Relaxed structures from a DFT study of these cases:
- B on Si's site with added H near the interface of amorphous SiO2 on amorphous InGaZnO4 (model 2)
- B on Si's site near the interface of amorphous SiO2 on amorphous InGaZnO4 (model 2)

They can include metastable forms and reference structures, such as a clean host or a free molecule. Learned potentials proposed many of the starting structures, and made any amorphous part.

A periodic cell (BGa20In20O150Si34Zn20, net moment 1 μB), relaxed in r2SCAN:
245
Lattice="11 0 0 0 11 0 0 0 26.7144" pbc="T T T"
In 8.424 5.764 0.084
In 0.047 9.027 0.101
Zn 9.088 1.144 0.237
O 7.033 1.423 0.166
O 3.575 9.059 0.184
O 7.302 3.919 0.518
Zn 10.768 3.518 0.617
O 6.721 6.881 0.729
O 6.844 9.464 0.932
Zn 5.946 0.155 1.014
O 9.797 10.538 1.01
Ga 2.588 10.527 1.132
Zn 2.713 7.56 1.262
O 9.786 7.81 1.33
Zn 2.414 2.538 1.715
O 3.988 6.214 1.695
O 4.274 0.052 1.826
O 9.592 2.4 1.791
O 1.493 9.176 1.844
O 1.069 4.054 2.028
O 9.106 5.304 2.08
O 1.669 0.851 2.191
In 8.53 9.215 2.29
Zn 10.741 6.529 2.365
Zn 10.597 0.714 2.474
In 7.924 3.401 2.575
In 5.754 6.621 2.586
O 1.528 6.813 2.938
O 3.586 3.306 2.97
In 2.866 5.216 3.195
O 6.64 1.975 3.393
O 7.498 7.597 3.436
Ga 4.597 10.236 3.483
O 8.958 10.839 3.522
O 6.782 5.03 3.636
Ga 1.67 8.558 3.664
O 3.574 8.73 3.737
In 0.102 3.548 3.79
Ga 8.521 5.948 3.822
O 6.397 10.154 3.775
Zn 4.84 2.349 4.03
Zn 1.939 0.803 4.3
O 0.163 1.584 4.289
Ga 7.397 0.63 4.447
O 9.182 4.018 4.38
O 4.464 6.217 4.422
O 10.107 6.68 4.406
O 3.893 0.583 4.532
O 0.928 9.971 4.659
O 1.577 4.588 5.103
Zn 6.911 8.615 5.101
Zn 10.082 10.97 5.191
Ga 5.758 5.115 5.329
O 1.841 7.716 5.534
Ga 3.759 7.663 5.486
O 4.602 3.596 5.626
O 8.672 1.278 5.704
O 8.492 9.427 5.887
O 5.091 8.945 5.993
In 0.288 6.283 6.097
O 6.669 6.689 6.137
O 6.211 0.91 6.242
Ga 2.802 3.568 6.167
O 2.355 1.762 6.25
In 9.071 3.222 6.383
O 7.08 4.185 6.373
Ga 1.133 9.427 6.488
In 4.338 10.985 6.543
O 0.032 10.923 7.022
O 9.581 5.275 7.081
O 4.029 6.576 7.05
Zn 6.12 2.668 7.195
Zn 7.855 0.46 7.341
Ga 7.761 5.735 7.32
O 2.748 9.742 7.265
Ga 0.94 1.468 7.42
O 10.911 8.243 7.407
Ga 9.084 8.739 7.427
O 10.869 2.953 7.478
Zn 5.586 7.698 7.544
O 2.804 3.984 7.964
O 8.009 2.34 8.138
O 1.119 6.04 8.162
O 8.208 7.383 8.309
Ga 3.015 5.859 8.382
O 4.364 0.576 8.571
O 8.465 10.105 8.583
Zn 0.065 4.478 8.665
O 5.322 3.171 8.843
Zn 3.53 2.338 8.928
O 1.73 1.449 9.109
O 7.22 5.208 9.084
O 5.44 8.725 9.098
Ga 0.729 7.766 9.201
In 3.525 9.694 9.238
O 2.625 7.654 9.542
Zn 10.103 10.517 9.57
Ga 8.631 2.871 9.757
Ga 8.711 6.257 9.823
O 0.773 9.612 9.835
O 4.11 5.63 9.883
Ga 5.668 4.614 9.954
O 9.906 1.446 10.132
O 9.58 4.494 10.076
O 10.329 7.174 10.217
In 7.159 9.13 10.157
Ga 0.667 1.933 10.524
O 1.009 3.746 10.821
O 3.777 2.592 10.871
O 6.576 10.936 11.018
O 7.801 7.24 11.142
Ga 3.554 6.939 11.171
O 9.05 9.762 11.216
O 3.502 10.376 11.228
O 7.72 2.53 11.283
In 4.897 0.966 11.546
Ga 2.677 3.778 11.686
O 5.95 4.777 11.747
In 1.437 10.051 11.784
In 8.377 0.633 11.859
Zn 10.539 4.61 11.911
O 0.838 1.064 12.109
O 5.041 7.733 12.063
In 9.59 7.991 12.249
O 2.365 8.066 12.232
O 2.857 5.536 12.298
Zn 6.94 3.44 12.791
O 10.559 6.253 12.845
In 6.623 6.45 12.777
Zn 1.28 6.826 13.224
In 3.966 9.153 13.189
O 5.562 2.194 13.311
O 0.053 9.168 13.293
O 2.498 3.203 13.418
O 5.15 10.757 13.534
O 10.32 3.58 13.679
O 7.973 4.812 13.723
O 8.624 1.015 13.812
O 8.04 7.736 13.797
O 2.297 10.289 13.829
In 0.745 2.013 14.06
In 3.325 4.87 14.318
O 5.142 6.047 14.418
Si 5.328 1.066 14.473
Si 0.861 9.927 14.533
Si 9.198 4.279 14.666
O 0.175 0.266 15.012
O 2.022 6.363 15.098
Si 8.146 0.444 15.229
O 3.998 1.413 15.325
Si 7.934 8.305 15.314
O 8.304 9.847 15.322
O 3.837 8.137 15.413
O 6.569 0.853 15.47
O 8.524 3.198 15.679
O 9.844 5.344 15.735
Si 5.12 7.102 15.658
O 6.372 8.073 15.727
O 1.18 8.805 15.686
O 1.601 2.732 15.801
Si 2.309 7.709 15.98
Si 3.081 2.391 16.209
O 3.929 3.888 16.205
O 8.834 7.59 16.44
O 8.875 1.058 16.555
B 8.672 2.379 16.767
O 4.922 6.202 16.981
Si 9.357 6.185 17.037
Si 4.751 4.651 17.428
O 2.483 7.577 17.563
O 3.114 1.857 17.714
O 6.14 3.898 17.653
O 8.161 5.481 17.883
O 8.514 2.851 18.043
O 10.531 6.441 18.125
Si 7.556 4.088 18.441
O 0.701 0.785 18.461
Si 1.979 1.753 18.843
O 3.881 4.602 18.765
Si 2.591 7.923 19.143
O 1.399 3.198 19.264
O 9.816 9.792 19.325
O 3.019 9.449 19.459
Si 10.832 0.042 19.618
Si 10.858 6.626 19.709
O 3.709 6.994 19.814
O 1.186 7.532 19.816
O 2.837 1.075 20.045
O 7.318 4.075 20.036
Si 3.836 5.434 20.163
O 9.947 1.142 20.436
O 0.073 5.165 20.402
O 9.727 7.462 20.523
Si 1.223 4.037 20.635
O 0.954 10.436 20.638
Si 2.551 10.568 20.551
Si 9.291 9.011 20.689
O 2.596 4.827 20.993
O 5.205 5.331 20.96
O 7.705 9.056 21.058
Si 6.524 4.525 21.38
O 0.956 2.94 21.797
Si 9.411 0.61 21.877
O 9.835 9.998 21.919
O 7.788 0.555 21.984
O 3.203 10.422 21.996
O 5.996 3.253 22.236
O 7.437 5.51 22.24
Si 7.256 10.028 22.308
O 5.668 9.882 22.389
O 10.063 1.553 23.011
Si 4.401 10.63 23.039
Si 0.493 2.307 23.204
O 4.856 1.149 23.319
O 9.695 5.011 23.413
O 8.877 7.426 23.402
Si 8.329 5.895 23.524
Si 5.371 2.649 23.584
O 7.863 9.74 23.793
O 1.432 1.245 24.023
O 4.038 3.417 24.169
O 0.546 3.511 24.267
O 0.998 6.042 24.295
Si 8.916 8.676 24.431
O 3.916 9.981 24.429
Si 10.842 4.926 24.522
O 6.516 2.769 24.741
O 3.267 7.395 24.816
O 7.602 5.618 24.911
O 10.349 9.195 24.885
Si 2.119 6.405 25.404
Si 4.045 8.701 25.4
O 5.63 8.366 25.462
Si 1.269 1.284 25.656
Si 3.531 3.549 25.701
O 8.21 8.152 25.828
O 2.825 4.987 25.909
O 10.288 4.936 26.067
O 10.847 1.84 26.202
O 2.444 2.387 26.241
O 1.602 10.832 26.279
Si 6.423 2.877 26.361
O 1.36 7.165 26.613
Si 6.776 8.244 26.565
O 4.822 3.18 26.656

A periodic cell (BGa20In20O150Si34Zn20, net moment 1 μB), relaxed in r2SCAN:
245
Lattice="11 0 0 0 11 0 0 0 26.7144" pbc="T T T"
In 8.379 5.725 0.041
In 0.008 9.024 0.066
Zn 9.032 1.148 0.233
O 6.993 1.41 0.161
O 3.543 9.039 0.154
O 7.253 3.912 0.525
Zn 10.739 3.502 0.612
O 6.708 6.863 0.731
O 6.841 9.448 0.892
Zn 5.912 0.12 0.981
O 9.764 10.544 0.991
Ga 2.562 10.509 1.109
Zn 2.676 7.556 1.248
O 9.764 7.829 1.321
Zn 2.363 2.548 1.728
O 3.974 6.236 1.699
O 4.248 0.027 1.801
O 9.548 2.403 1.781
O 1.462 9.168 1.819
O 1.028 4.072 2.011
O 9.078 5.328 2.068
O 1.647 0.841 2.157
Zn 10.724 6.543 2.337
In 8.517 9.233 2.277
Zn 10.585 0.729 2.439
In 7.91 3.436 2.584
In 5.736 6.662 2.596
O 1.499 6.829 2.947
O 3.524 3.314 2.994
In 2.851 5.244 3.193
O 6.62 2.007 3.372
O 7.481 7.642 3.453
Ga 4.581 10.251 3.476
O 8.953 10.83 3.541
O 6.766 5.072 3.642
Ga 1.641 8.586 3.643
O 3.549 8.744 3.714
In 0.078 3.615 3.8
Ga 8.511 5.989 3.818
O 6.386 10.189 3.755
Zn 4.833 2.387 4.022
O 0.177 1.641 4.236
Zn 1.941 0.835 4.263
Ga 7.379 0.673 4.435
O 9.161 4.082 4.396
O 4.445 6.254 4.434
O 10.083 6.739 4.423
O 3.885 0.617 4.501
O 0.94 10.018 4.621
Zn 10.1 0.11 5.144
O 1.556 4.656 5.071
Zn 6.903 8.682 5.119
Ga 5.753 5.152 5.328
Ga 3.728 7.714 5.466
O 8.648 1.371 5.649
O 4.598 3.643 5.6
O 1.803 7.783 5.555
O 5.039 9.02 5.961
Ga 2.785 3.621 6.099
In 0.255 6.35 6.13
O 6.649 6.763 6.133
O 8.325 9.587 6.093
O 6.191 0.971 6.238
O 2.363 1.81 6.234
In 9.043 3.283 6.415
O 7.059 4.258 6.413
In 4.329 0.061 6.523
Ga 1.108 9.495 6.468
O 10.992 10.986 6.92
O 9.556 5.354 7.136
O 3.983 6.7 7.068
Zn 6.154 2.711 7.246
Zn 7.886 0.428 7.289
Ga 7.739 5.837 7.327
O 2.704 9.889 7.283
Ga 0.891 1.514 7.367
O 10.911 3.067 7.386
Zn 5.567 7.785 7.507
O 10.89 8.342 7.461
Ga 9.079 8.871 7.569
O 2.819 4.107 7.862
O 8.039 2.313 8.122
O 1.097 6.132 8.204
Ga 2.981 5.921 8.364
O 8.2 7.46 8.372
O 4.436 0.635 8.599
Zn 0.046 4.519 8.691
Zn 3.366 2.499 8.824
O 8.413 10.168 8.777
O 1.691 1.437 9.023
O 5.435 3.081 8.998
O 7.157 5.316 9.069
O 5.41 8.796 9.058
In 3.51 9.768 9.217
Ga 0.668 7.845 9.261
O 2.582 7.798 9.638
Ga 8.597 2.726 9.806
Ga 8.708 6.203 9.822
Ga 5.643 4.665 9.915
O 4.085 5.694 9.875
Zn 9.886 10.617 10.019
O 9.982 1.553 10.062
O 9.477 4.418 10.135
O 0.532 9.591 10.085
O 10.323 7.087 10.246
In 7.096 8.988 10.214
In 5.29 1.371 10.434
Ga 0.711 2.052 10.422
O 1.087 3.889 10.677
O 3.681 2.656 10.799
O 7.376 2.135 11.113
O 3.476 10.647 11.117
Ga 3.618 7.129 11.165
O 7.865 7.166 11.179
O 6.107 10.616 11.304
O 8.748 9.786 11.511
Ga 2.777 4.007 11.558
O 5.936 4.714 11.75
Zn 10.667 4.752 11.835
O 5.26 7.825 11.835
In 1.546 10.167 11.85
O 0.847 1.142 11.974
O 2.882 5.763 12.244
In 9.625 7.984 12.279
O 2.713 8.394 12.436
In 7.641 0.398 12.458
Zn 6.949 3.369 12.707
In 6.649 6.406 12.745
In 4.526 9.648 12.672
O 10.775 6.356 12.849
Zn 1.427 7.146 13.25
O 2.704 3.415 13.312
O 10.562 3.468 13.407
O 0.186 9.159 13.363
O 6.209 1.821 13.521
O 8.175 4.586 13.582
In 1.162 2.013 13.803
O 8.112 7.494 13.832
O 2.019 10.885 13.955
O 8.684 0.5 14.133
O 5.532 10.48 14.227
In 3.398 5.079 14.26
O 5.228 6.21 14.389
Si 9.413 3.967 14.456
Si 0.866 9.98 14.633
Si 5.602 1 14.796
O 2.113 6.508 15.086
O 4.129 1.576 15.186
O 10.855 0.003 15.38
O 8.921 2.686 15.381
Si 8.094 7.898 15.405
O 9.014 9.195 15.524
Si 9.238 10.802 15.452
O 3.972 8.253 15.572
O 1.643 2.581 15.668
O 10.002 4.859 15.707
Si 5.23 7.24 15.681
O 1.4 8.938 15.74
O 6.532 8.147 15.774
Si 2.475 7.791 16.033
Si 3.151 2.44 16.118
O 3.863 4.005 16.148
O 6.475 1.181 16.153
O 8.551 6.798 16.483
O 8.623 0.369 16.822
O 5.012 6.259 16.948
B 7.572 1.222 16.973
Si 9.415 5.564 17.058
Si 4.675 4.75 17.398
O 3.135 1.915 17.631
O 2.517 7.513 17.608
O 6.006 3.951 17.695
O 8.52 4.526 17.897
O 7.629 2.016 18.087
O 10.498 6.161 18.112
O 0.725 0.757 18.404
Si 7.372 3.549 18.461
O 3.716 4.744 18.672
Si 2.006 1.739 18.765
O 1.398 3.157 19.242
Si 2.552 7.883 19.18
O 9.87 9.736 19.267
O 2.97 9.416 19.459
Si 10.842 0.026 19.566
Si 10.822 6.509 19.674
O 1.102 7.486 19.749
O 2.893 1.047 19.937
O 3.633 6.998 19.97
O 7.253 3.723 20.063
Si 3.808 5.413 20.151
O 9.909 1.101 20.363
O 9.666 7.385 20.421
O 0.103 5.107 20.46
Si 2.554 10.58 20.517
Si 1.247 3.963 20.638
Si 9.286 8.952 20.609
O 0.957 10.499 20.635
O 5.251 5.235 20.788
O 2.638 4.717 21.013
O 7.695 9.023 20.975
Si 6.485 4.367 21.336
Si 9.4 0.552 21.812
O 0.98 2.842 21.776
O 9.825 9.937 21.845
O 7.78 0.504 21.937
O 3.202 10.465 21.963
O 5.854 3.194 22.249
O 7.424 5.354 22.176
Si 7.246 9.975 22.244
O 5.654 9.849 22.335
O 10.057 1.482 22.954
Si 4.395 10.579 23.022
Si 0.479 2.239 23.182
O 8.809 7.344 23.338
O 4.857 1.071 23.41
O 9.669 4.949 23.382
Si 8.284 5.804 23.469
Si 5.303 2.598 23.622
O 7.847 9.668 23.728
O 1.402 1.189 24.029
O 3.958 3.349 24.194
O 0.513 3.455 24.233
O 0.968 5.986 24.294
Si 8.881 8.591 24.374
O 3.87 9.872 24.365
Si 10.809 4.869 24.497
O 6.461 2.776 24.755
O 3.246 7.312 24.835
O 10.317 9.098 24.836
O 7.558 5.549 24.863
Si 2.073 6.351 25.418
Si 4.016 8.637 25.383
O 5.604 8.322 25.453
Si 1.218 1.247 25.657
Si 3.473 3.5 25.727
O 8.179 8.082 25.782
O 2.762 4.933 25.945
O 10.239 4.887 26.038
O 10.8 1.818 26.194
O 2.393 2.336 26.26
O 1.542 10.787 26.268
Si 6.375 2.866 26.375
Si 6.761 8.213 26.545
O 1.315 7.13 26.614
O 4.771 3.147 26.679

A periodic cell (BGa20In20O150Si34Zn20, net moment 1 μB), relaxed in HSE06:
245
Lattice="11 0 0 0 11 0 0 0 26.7144" pbc="T T T"
In 8.35 5.67 0.023
O 6.976 1.381 0.124
In 0.028 9.04 0.087
O 3.562 9.072 0.133
Zn 9.038 1.141 0.2
O 7.255 3.874 0.508
Zn 10.722 3.51 0.616
O 6.732 6.85 0.727
Zn 5.9 0.082 0.944
O 6.851 9.424 0.913
O 9.776 10.555 0.988
Ga 2.571 10.545 1.107
Zn 2.706 7.585 1.231
O 9.818 7.869 1.368
O 9.511 2.394 1.741
Zn 2.353 2.596 1.718
O 3.998 6.273 1.717
O 4.256 0.03 1.808
O 1.492 9.191 1.808
O 0.987 4.087 2.031
O 9.056 5.331 2.045
O 1.659 0.879 2.15
Zn 10.743 6.521 2.328
In 8.541 9.236 2.276
Zn 10.579 0.761 2.423
In 7.912 3.428 2.583
In 5.762 6.663 2.595
O 1.521 6.846 2.94
O 3.529 3.366 2.967
In 2.879 5.285 3.209
O 6.613 2.032 3.39
O 7.485 7.647 3.454
Ga 4.564 10.282 3.493
O 8.935 10.829 3.534
O 6.77 5.079 3.646
Ga 1.643 8.601 3.636
O 3.537 8.779 3.74
In 0.097 3.636 3.84
Ga 8.509 5.986 3.795
O 6.36 10.204 3.785
Zn 4.812 2.418 4.023
O 0.162 1.655 4.218
Zn 1.918 0.837 4.263
Ga 7.369 0.675 4.415
O 9.158 4.056 4.371
O 4.454 6.286 4.429
O 10.093 6.689 4.401
O 3.863 0.644 4.517
O 0.922 10.021 4.612
Zn 10.09 0.126 5.14
O 1.554 4.668 5.086
Zn 6.882 8.689 5.122
Ga 5.743 5.162 5.33
Ga 3.716 7.736 5.469
O 1.784 7.799 5.548
O 8.614 1.351 5.649
O 4.566 3.682 5.588
O 5.027 9.029 5.985
Ga 2.776 3.646 6.14
In 0.249 6.365 6.112
O 6.631 6.739 6.148
O 8.305 9.575 6.107
O 6.157 0.985 6.274
O 2.34 1.842 6.272
In 9 3.258 6.387
O 7.041 4.239 6.417
In 4.307 0.081 6.536
Ga 1.09 9.505 6.462
O 10.997 0 6.913
O 9.534 5.332 7.092
O 3.942 6.71 7.052
Zn 7.844 0.4 7.285
Zn 6.147 2.709 7.293
Ga 7.724 5.808 7.336
O 2.688 9.902 7.272
Ga 0.874 1.526 7.401
O 10.849 3.043 7.373
O 10.862 8.35 7.446
Zn 5.543 7.76 7.509
Ga 9.04 8.847 7.581
O 2.811 4.138 7.896
O 8.036 2.295 8.138
O 1.034 6.11 8.171
Ga 2.939 5.97 8.373
O 8.193 7.415 8.358
O 4.384 0.635 8.612
Zn 10.895 4.553 8.6
O 8.358 10.132 8.784
Zn 3.309 2.532 8.891
O 5.398 3.087 9.031
O 1.618 1.496 9.085
O 7.153 5.287 9.081
O 5.401 8.764 9.071
Ga 0.626 7.834 9.234
In 3.516 9.715 9.182
O 2.533 7.746 9.556
Ga 8.573 2.725 9.82
O 4.123 5.752 9.832
Ga 8.665 6.215 9.842
Ga 5.628 4.674 9.945
O 0.474 9.592 10.046
Zn 9.814 10.596 10.014
O 9.462 4.415 10.138
O 9.925 1.53 10.18
O 10.277 7.11 10.239
In 7.022 9.003 10.286
In 5.27 1.369 10.417
Ga 0.653 2.013 10.53
O 3.686 2.649 10.87
O 1.022 3.803 10.905
O 7.338 2.191 11.126
O 3.422 10.561 11.063
Ga 3.624 7.058 11.151
O 7.827 7.168 11.206
O 6.084 10.664 11.298
O 8.699 9.777 11.524
Ga 2.716 3.892 11.705
O 5.931 4.773 11.77
In 1.5 10.123 11.768
Zn 10.562 4.691 11.921
O 5.219 7.839 11.884
O 0.862 1.118 12.109
O 2.947 5.665 12.27
In 9.594 7.98 12.267
O 2.618 8.252 12.284
In 7.634 0.434 12.422
Zn 6.894 3.401 12.724
In 4.309 9.594 12.711
O 10.696 6.33 12.839
In 6.64 6.455 12.81
Zn 1.383 7.052 13.207
O 0.204 9.061 13.32
O 6.123 1.815 13.489
O 2.585 3.406 13.476
O 10.337 3.532 13.646
O 8.001 4.705 13.683
O 2.308 10.499 13.802
O 8.916 0.849 13.87
In 0.904 2.118 13.893
O 8.092 7.683 13.866
O 5.442 10.422 14.147
In 3.42 5.085 14.296
O 5.23 6.222 14.438
Si 1.014 9.868 14.505
Si 5.458 0.936 14.673
Si 9.188 4.135 14.654
O 0.039 0.065 15.028
O 2.117 6.509 15.075
Si 9.391 0.142 15.21
O 4.023 1.485 15.172
Si 8.098 8.222 15.396
O 8.71 9.703 15.408
O 8.493 3.022 15.613
O 1.565 2.484 15.748
O 3.982 8.204 15.683
O 9.852 5.144 15.761
Si 5.252 7.2 15.763
O 1.378 8.915 15.753
O 6.513 1.089 15.941
O 6.557 8.097 15.894
Si 3.096 2.388 16.118
Si 2.456 7.765 16.059
O 3.862 3.929 16.154
O 8.959 7.415 16.484
O 9.228 0.991 16.57
B 8.678 2.222 16.707
O 5.047 6.151 16.977
Si 9.396 5.986 17.07
Si 4.722 4.631 17.404
O 3.15 1.879 17.635
O 2.439 7.476 17.63
O 6.051 3.799 17.679
O 8.168 5.285 17.863
O 8.374 2.642 17.967
O 10.551 6.23 18.175
O 0.761 0.736 18.422
Si 7.498 3.918 18.409
O 3.802 4.64 18.703
Si 2.036 1.717 18.783
Si 2.573 7.861 19.191
O 1.431 3.137 19.254
O 9.892 9.738 19.284
O 3.005 9.391 19.455
Si 10.877 0.014 19.584
Si 10.867 6.528 19.74
O 2.926 1.021 19.945
O 3.694 6.963 19.895
O 1.166 7.471 19.856
O 7.334 3.915 20.015
Si 3.843 5.389 20.144
O 9.956 1.101 20.371
O 0.116 5.093 20.468
O 9.719 7.405 20.485
Si 2.588 10.55 20.516
Si 1.269 3.961 20.637
Si 9.322 8.966 20.635
O 0.993 10.47 20.637
O 5.253 5.251 20.848
O 2.648 4.735 20.998
O 7.734 9.03 20.991
Si 6.542 4.438 21.33
Si 9.429 0.569 21.814
O 1.008 2.851 21.781
O 7.811 0.515 21.927
O 9.855 9.96 21.86
O 3.24 10.425 21.958
O 5.977 3.214 22.222
O 7.449 5.442 22.174
Si 7.287 9.989 22.249
O 5.698 9.857 22.33
O 10.069 1.512 22.952
Si 4.439 10.596 23
Si 0.49 2.263 23.182
O 4.885 1.106 23.319
O 9.675 4.981 23.39
O 8.85 7.381 23.367
Si 8.305 5.852 23.475
Si 5.359 2.617 23.571
O 7.881 9.699 23.738
O 1.411 1.216 24.023
O 4.014 3.369 24.144
O 0.513 3.481 24.225
O 0.978 6.005 24.291
Si 8.907 8.625 24.4
O 3.949 9.925 24.372
Si 10.817 4.894 24.499
O 6.494 2.761 24.728
O 7.555 5.58 24.848
O 3.25 7.37 24.791
O 10.335 9.133 24.871
Si 2.104 6.384 25.387
Si 4.042 8.668 25.369
O 5.619 8.313 25.467
Si 1.24 1.285 25.648
Si 3.507 3.526 25.671
O 8.198 8.105 25.796
O 2.828 4.973 25.879
O 10.239 4.906 26.034
O 10.82 1.839 26.186
O 2.407 2.393 26.222
Si 6.38 2.838 26.345
O 1.576 10.834 26.264
O 4.787 3.149 26.631
O 1.356 7.145 26.596
Si 6.78 8.202 26.551

A periodic cell (BGa20In20O150Si34Zn20, net moment 1 μB), relaxed in HSE06:
245
Lattice="11 0 0 0 11 0 0 0 26.7144" pbc="T T T"
O 6.977 1.364 0.137
In 0.034 9.035 0.066
O 3.572 9.059 0.125
Zn 9.034 1.137 0.2
O 7.247 3.861 0.509
Zn 10.73 3.5 0.611
O 6.731 6.821 0.713
Zn 5.909 0.04 0.923
O 6.888 9.401 0.888
O 9.789 10.555 0.975
Ga 2.581 10.536 1.103
Zn 2.717 7.583 1.235
O 9.842 7.881 1.369
O 9.518 2.393 1.732
Zn 2.355 2.6 1.732
O 4.021 6.279 1.73
O 4.272 0.012 1.799
O 1.51 9.186 1.812
O 0.993 4.094 2.021
O 9.067 5.338 2.023
O 1.679 0.873 2.146
Zn 10.774 6.519 2.299
In 8.568 9.246 2.273
Zn 10.6 0.768 2.411
In 7.938 3.444 2.582
In 5.788 6.673 2.597
O 1.542 6.851 2.944
O 3.514 3.362 3.007
In 2.905 5.299 3.221
O 6.642 2.053 3.396
O 7.512 7.659 3.443
Ga 4.595 10.283 3.489
O 8.962 10.848 3.526
Ga 1.673 8.608 3.638
O 6.801 5.098 3.653
O 3.57 8.78 3.747
In 0.129 3.653 3.846
Ga 8.547 6.003 3.78
O 6.395 10.217 3.776
Zn 4.842 2.425 4.022
O 0.186 1.669 4.198
Zn 1.954 0.857 4.26
Ga 7.403 0.695 4.415
O 9.19 4.086 4.371
O 10.125 6.707 4.399
O 3.909 0.645 4.518
O 4.481 6.295 4.451
O 0.962 10.035 4.613
Zn 10.119 0.142 5.126
O 1.586 4.702 5.078
Zn 6.926 8.701 5.118
Ga 5.789 5.186 5.336
Ga 3.75 7.748 5.484
O 8.656 1.395 5.639
O 4.624 3.693 5.587
O 1.821 7.814 5.557
O 5.067 9.044 5.982
Ga 2.82 3.667 6.096
In 0.278 6.396 6.121
O 8.36 9.597 6.078
O 2.353 1.877 6.193
O 6.662 6.783 6.159
O 6.206 1.004 6.272
In 9.035 3.312 6.392
O 7.08 4.288 6.44
In 4.372 0.072 6.531
Ga 1.134 9.537 6.462
O 0.031 0.034 6.897
O 9.563 5.4 7.121
O 3.982 6.754 7.098
Zn 7.91 0.461 7.277
Ga 0.902 1.579 7.337
Zn 6.188 2.736 7.289
O 10.9 3.115 7.344
O 2.732 9.925 7.278
Ga 7.751 5.867 7.355
Zn 5.575 7.815 7.533
O 10.913 8.385 7.456
Ga 9.099 8.892 7.558
O 2.877 4.146 7.854
O 8.072 2.352 8.133
O 1.099 6.16 8.192
Ga 2.982 5.951 8.379
O 8.208 7.504 8.383
O 4.44 0.667 8.605
Zn 10.96 4.593 8.635
O 8.448 10.205 8.749
Zn 3.388 2.543 8.841
O 1.695 1.522 8.989
O 5.49 3.097 9.056
O 7.138 5.395 9.1
O 5.432 8.847 9.082
In 3.515 9.79 9.21
Ga 0.668 7.881 9.264
O 2.588 7.812 9.631
Ga 8.611 2.756 9.825
O 4.062 5.687 9.911
Ga 8.69 6.272 9.863
Ga 5.648 4.697 9.955
Zn 9.936 10.66 9.982
O 10.008 1.601 10.06
O 9.467 4.468 10.129
O 0.586 9.64 10.061
O 10.306 7.153 10.24
In 7.142 9.072 10.185
In 5.282 1.375 10.448
Ga 0.733 2.114 10.402
O 1.105 3.932 10.705
O 3.709 2.699 10.818
O 3.478 10.675 11.097
O 7.425 2.152 11.163
Ga 3.578 7.154 11.178
O 7.841 7.243 11.221
O 6.135 10.654 11.324
O 8.787 9.844 11.455
Ga 2.798 4.063 11.558
O 5.968 4.756 11.79
Zn 10.684 4.799 11.833
O 0.89 1.194 11.94
O 5.213 7.82 11.86
In 1.544 10.214 11.854
O 2.854 5.811 12.267
In 9.563 8.044 12.337
O 2.68 8.453 12.416
In 7.705 0.428 12.476
In 4.532 9.659 12.614
Zn 6.914 3.369 12.75
O 10.727 6.411 12.827
In 6.606 6.47 12.785
Zn 1.376 7.213 13.242
O 2.745 3.479 13.314
O 0.162 9.164 13.347
O 10.599 3.5 13.415
O 6.284 1.751 13.573
O 8.166 4.559 13.645
In 1.223 2.081 13.758
O 8.097 7.471 13.926
O 1.865 10.979 13.989
O 8.257 10.638 14.197
In 3.354 5.143 14.295
O 5.248 10.483 14.274
O 5.19 6.241 14.444
Si 9.433 3.947 14.46
Si 0.751 10.02 14.636
Si 5.519 0.97 14.798
O 4.106 1.713 15.122
O 8.706 2.583 15.077
O 2.065 6.581 15.059
O 10.616 10.929 15.332
Si 8.061 7.734 15.536
Si 9.06 10.492 15.546
O 1.614 2.636 15.65
O 3.94 8.276 15.635
O 10.054 4.751 15.741
Si 5.184 7.257 15.749
O 1.371 9.012 15.729
O 6.516 8.117 15.864
O 9.08 8.905 15.933
Si 2.421 7.846 16.026
Si 3.117 2.492 16.108
O 6.33 1.073 16.196
O 3.803 4.057 16.198
O 8.35 6.474 16.496
O 8.494 0.294 16.819
B 7.421 1.103 17.005
O 4.929 6.283 17.012
Si 9.399 5.398 17.085
Si 4.725 4.739 17.401
O 6.128 4.005 17.479
O 3.111 1.88 17.585
O 2.4 7.513 17.586
O 8.655 4.268 17.956
O 7.464 1.898 18.121
O 10.424 6.135 18.109
O 0.723 0.738 18.404
Si 7.339 3.466 18.416
Si 2.015 1.707 18.747
O 3.931 4.595 18.774
O 1.428 3.13 19.231
Si 2.511 7.841 19.157
O 9.89 9.717 19.268
O 2.941 9.364 19.455
Si 10.85 0.009 19.571
Si 10.789 6.468 19.663
O 1.086 7.419 19.759
O 2.918 0.999 19.892
O 3.629 6.944 19.87
O 7.072 3.746 19.981
Si 3.833 5.389 20.186
O 9.908 1.08 20.359
O 0.071 5.056 20.428
O 9.658 7.366 20.416
Si 2.563 10.548 20.497
Si 1.239 3.943 20.617
Si 9.297 8.935 20.601
O 0.968 10.502 20.641
O 2.607 4.728 20.989
O 5.202 5.309 20.987
O 7.71 9.015 20.966
Si 6.458 4.373 21.337
Si 9.417 0.531 21.812
O 0.988 2.826 21.761
O 9.837 9.918 21.837
O 3.23 10.435 21.933
O 7.802 0.483 21.952
O 7.505 5.301 22.111
O 5.886 3.171 22.247
Si 7.273 9.954 22.244
O 5.683 9.835 22.325
O 10.078 1.466 22.945
Si 4.417 10.56 22.994
Si 0.493 2.231 23.17
O 8.825 7.319 23.32
O 4.855 1.058 23.378
O 9.712 4.947 23.363
Si 8.315 5.774 23.425
Si 5.313 2.575 23.607
O 7.871 9.633 23.725
O 1.414 1.187 24.021
O 3.976 3.335 24.178
O 0.531 3.448 24.217
O 0.998 5.973 24.301
O 3.905 9.852 24.338
Si 8.903 8.552 24.367
Si 10.834 4.862 24.488
O 6.462 2.733 24.746
O 7.559 5.502 24.796
O 3.276 7.306 24.824
O 10.329 9.06 24.845
Si 2.107 6.348 25.413
Si 4.047 8.63 25.366
O 5.632 8.312 25.459
Si 1.23 1.259 25.646
Si 3.489 3.493 25.706
O 8.204 8.02 25.769
O 2.809 4.936 25.932
O 10.238 4.881 26.016
O 10.813 1.822 26.177
O 2.396 2.354 26.244
O 1.562 10.805 26.264
Si 6.367 2.816 26.362
Si 6.795 8.172 26.538
O 1.357 7.129 26.609
O 4.774 3.121 26.663
In 8.34 5.639 26.695
